Relaxed structures: Fm-3m AgBr(110) on Pnma LaCrO3(100)

2 cells of AgBr(110) on 1 of LaCrO3(100), with [001] along [001]; the film is strained by −4.0% and −4.7% in the plane and +6.2% along its normal. The learned potential PET-MAD placed the film on the substrate, for up to three pairs of terminations. DFT then relaxed up to 6 Å on each side of the interface, with the rest of the substrate held and the rest of the film rigid, and the same atoms of each slab alone.

The interface (22 Ag, 22 Br, 14 Cr, 14 La and 42 O atoms), relaxed in r2SCAN+rVV10:
114
Lattice="5.5128 0 0 0 7.74 0 0 0 56" pbc="T T F"
O 3.784 0.079 6.986
O 3.779 3.79 6.984
O 0.411 1.936 7.822
La 2.916 5.806 7.843
Cr 5.374 0.075 8.023
Cr 5.372 3.796 8.022
O 5.368 5.802 8.005
La 2.815 1.937 8.05
O 1.535 4.082 9.102
O 1.533 7.529 9.1
O 4.346 0.261 9.616
O 4.344 3.605 9.615
La 0.088 5.804 10.551
Cr 2.759 0.011 10.708
O 2.404 1.934 10.704
Cr 2.759 3.859 10.709
O 3.11 5.805 10.685
La 0 1.935 10.897
O 1.263 4.156 11.963
O 1.264 7.452 11.962
O 4.004 0.288 12.246
O 4.004 3.582 12.246
O 0.384 1.935 13.439
La 2.73 5.805 13.371
Cr 0 0 13.482
Cr 0 3.87 13.482
O 5.129 5.805 13.525
La 2.783 1.935 13.593
O 1.509 4.158 14.718
O 1.509 7.452 14.718
O 4.266 0.288 14.981
O 4.266 3.582 14.981
La 0.026 5.805 16.106
Cr 2.756 0 16.217
O 2.372 1.935 16.174
Cr 2.756 3.87 16.217
La 5.486 1.935 16.328
O 3.14 5.805 16.26
O 1.247 4.158 17.453
O 1.247 7.452 17.453
O 4.004 0.288 17.716
O 4.004 3.582 17.716
La 2.73 5.805 18.841
O 0.384 1.935 18.909
Cr 0 0 18.952
Cr 0 3.87 18.952
O 5.129 5.805 18.995
La 2.783 1.935 19.063
O 1.532 4.135 20.156
O 1.531 7.474 20.156
O 4.267 0.254 20.476
O 4.268 3.616 20.475
La 5.495 5.804 21.545
Cr 2.732 0.011 21.69
O 2.393 1.934 21.652
Cr 2.733 3.858 21.691
O 3.062 5.806 21.742
La 5.446 1.935 21.829
O 1.127 4.079 22.806
O 1.127 7.53 22.807
O 3.919 0.256 23.283
O 3.916 3.613 23.28
O 0.266 1.936 24.331
La 2.755 5.805 24.25
O 5.196 5.803 24.317
Cr 0.074 3.904 24.379
Cr 0.074 7.705 24.378
La 2.661 1.935 24.578
O 1.708 4.011 25.376
O 1.706 7.601 25.377
Br 4.37 0.087 26.929
Br 4.366 3.76 26.927
Ag 1.582 4.396 27.508
Ag 1.596 7.223 27.515
Ag 3.698 5.787 28.909
Br 1.485 1.94 29.05
Ag 4.265 1.901 29.279
Br 0.908 5.8 29.666
Ag 0.952 0.307 31.37
Ag 0.992 3.6 31.424
Br 3.765 3.852 31.379
Br 3.736 7.702 31.389
Br 0.963 1.91 33.596
Ag 3.719 1.91 33.596
Br 0.963 5.78 33.596
Ag 3.719 5.78 33.596
Ag 0.963 3.845 35.752
Br 3.719 3.845 35.752
Ag 0.963 7.715 35.752
Br 3.719 7.715 35.752
Br 0.963 1.91 37.907
Ag 3.719 1.91 37.907
Br 0.963 5.78 37.907
Ag 3.719 5.78 37.907
Ag 0.963 3.845 40.062
Br 3.719 3.845 40.062
Ag 0.963 7.715 40.062
Br 3.719 7.715 40.062
Br 0.963 1.91 42.217
Ag 3.719 1.91 42.217
Br 0.963 5.78 42.217
Ag 3.719 5.78 42.217
Ag 0.956 3.833 44.3
Ag 0.956 7.703 44.3
Br 3.714 3.847 44.439
Br 3.714 7.717 44.439
Br 0.955 1.896 46.438
Br 0.955 5.766 46.438
Ag 3.709 1.914 46.792
Ag 3.709 5.784 46.792
Ag 0.956 3.827 48.456
Ag 0.956 7.697 48.456
Br 3.712 3.849 48.886
Br 3.712 7.719 48.886

The strained slab of Fm-3m AgBr(110) alone (22 Ag and 22 Br atoms), relaxed in r2SCAN+rVV10:
44
Lattice="5.5128 0 0 0 7.74 0 0 0 35.84" pbc="T T F"
Br 2.947 3.815 6.941
Br 4.219 7.689 6.977
Ag 0.005 3.818 7.65
Ag 1.637 7.698 7.641
Ag 3.591 1.9 8.995
Ag 3.596 5.727 8.989
Br 0.837 1.893 9.465
Br 0.841 5.758 9.458
Br 3.631 3.839 11.399
Br 3.548 7.708 11.414
Ag 0.88 3.826 11.586
Ag 0.786 7.69 11.578
Br 0.831 1.895 13.651
Ag 3.587 1.895 13.651
Br 0.831 5.764 13.651
Ag 3.587 5.764 13.651
Ag 0.831 3.829 15.806
Br 3.587 3.829 15.806
Ag 0.831 7.699 15.806
Br 3.587 7.699 15.806
Br 0.831 1.895 17.961
Ag 3.587 1.895 17.961
Br 0.831 5.764 17.961
Ag 3.587 5.764 17.961
Ag 0.831 3.829 20.117
Br 3.587 3.829 20.117
Ag 0.831 7.699 20.117
Br 3.587 7.699 20.117
Br 0.831 1.895 22.272
Ag 3.587 1.895 22.272
Br 0.831 5.764 22.272
Ag 3.587 5.764 22.272
Ag 0.824 3.818 24.354
Ag 0.824 7.688 24.354
Br 3.583 3.832 24.494
Br 3.583 7.702 24.494
Br 0.824 1.88 26.493
Br 0.824 5.75 26.493
Ag 3.577 1.899 26.846
Ag 3.577 5.769 26.846
Ag 0.824 3.811 28.51
Ag 0.824 7.681 28.51
Br 3.581 3.833 28.94
Br 3.581 7.703 28.94

The interface (22 Ag, 22 Br, 14 Cr, 14 La and 42 O atoms), relaxed in r2SCAN+rVV10:
114
Lattice="5.5128 0 0 0 7.74 0 0 0 56" pbc="T T F"
O 1.984 0.02 6.992
O 3.777 3.854 7.035
O 5.299 5.967 7.944
Cr 0.359 0.042 7.978
O 0.194 1.935 7.98
La 2.885 5.902 8.024
La 2.791 2.012 8.071
Cr 5.338 3.875 8.055
O 1.504 4.112 9.018
O 4.057 0.247 9.363
O 1.262 7.555 9.6
O 4.347 3.708 9.681
O 2.385 1.991 10.723
La 0.024 5.82 10.693
Cr 2.74 0.041 10.79
La 5.477 1.873 10.831
Cr 2.768 3.875 10.8
O 3.068 5.811 10.779
O 1.236 4.157 11.983
O 1.303 7.46 12.132
O 4.004 0.288 12.293
O 4.004 3.582 12.293
La 2.73 5.805 13.418
Cr 0 0 13.529
O 0.384 1.935 13.486
Cr 0 3.87 13.529
La 2.783 1.935 13.64
O 5.129 5.805 13.572
O 1.509 4.158 14.765
O 1.509 7.452 14.765
O 4.266 0.288 15.028
O 4.266 3.582 15.028
O 2.372 1.935 16.221
La 0.026 5.805 16.153
Cr 2.756 0 16.264
Cr 2.756 3.87 16.264
O 3.14 5.805 16.307
La 5.486 1.935 16.375
O 1.247 4.158 17.5
O 1.247 7.452 17.5
O 4.004 0.288 17.763
O 4.004 3.582 17.763
La 2.73 5.805 18.888
Cr 0 0 18.999
O 0.384 1.935 18.956
Cr 0 3.87 18.999
O 5.129 5.805 19.042
La 2.783 1.935 19.11
O 1.56 4.102 20.196
O 4.153 0.266 20.371
O 1.402 7.474 20.363
O 4.302 3.603 20.531
Cr 2.77 3.845 21.736
La 0.025 5.821 21.697
Cr 2.796 7.697 21.737
La 0.007 1.92 21.787
O 2.464 1.898 21.752
O 3.093 5.767 21.774
O 1.158 4.016 22.845
O 4.326 0.139 22.93
O 3.96 3.612 23.327
O 1.524 7.495 23.27
La 2.708 1.848 24.415
O 0.258 1.871 24.367
La 2.828 5.73 24.383
O 5.275 5.738 24.356
Cr 0.137 3.822 24.451
Cr 5.393 7.676 24.478
O 1.81 3.894 25.425
O 3.724 0.01 25.464
Br 4.577 3.632 26.913
Br 0.964 7.491 26.92
Ag 1.756 3.845 27.651
Ag 3.786 7.686 27.683
Ag 0.012 1.874 29.013
Ag 0.013 5.728 29.035
Br 2.736 1.799 29.464
Br 2.797 5.66 29.473
Br 0.051 3.754 31.391
Br 5.482 7.626 31.385
Ag 2.815 3.736 31.565
Ag 2.718 7.614 31.562
Ag 0.015 1.814 33.637
Br 2.772 1.814 33.637
Ag 0.015 5.684 33.637
Br 2.772 5.684 33.637
Br 0.015 3.749 35.793
Ag 2.772 3.749 35.793
Br 0.015 7.619 35.793
Ag 2.772 7.619 35.793
Ag 0.015 1.814 37.948
Br 2.772 1.814 37.948
Ag 0.015 5.684 37.948
Br 2.772 5.684 37.948
Br 0.015 3.749 40.103
Ag 2.772 3.749 40.103
Br 0.015 7.619 40.103
Ag 2.772 7.619 40.103
Ag 0.015 1.814 42.258
Br 2.772 1.814 42.258
Ag 0.015 5.684 42.258
Br 2.772 5.684 42.258
Ag 2.765 3.737 44.341
Ag 2.765 7.607 44.341
Br 0.011 3.751 44.48
Br 0.011 7.621 44.48
Br 2.764 1.799 46.48
Br 2.764 5.669 46.48
Ag 0.005 1.818 46.833
Ag 0.005 5.688 46.833
Ag 2.765 3.73 48.497
Ag 2.765 7.6 48.497
Br 0.009 3.752 48.927
Br 0.009 7.622 48.927
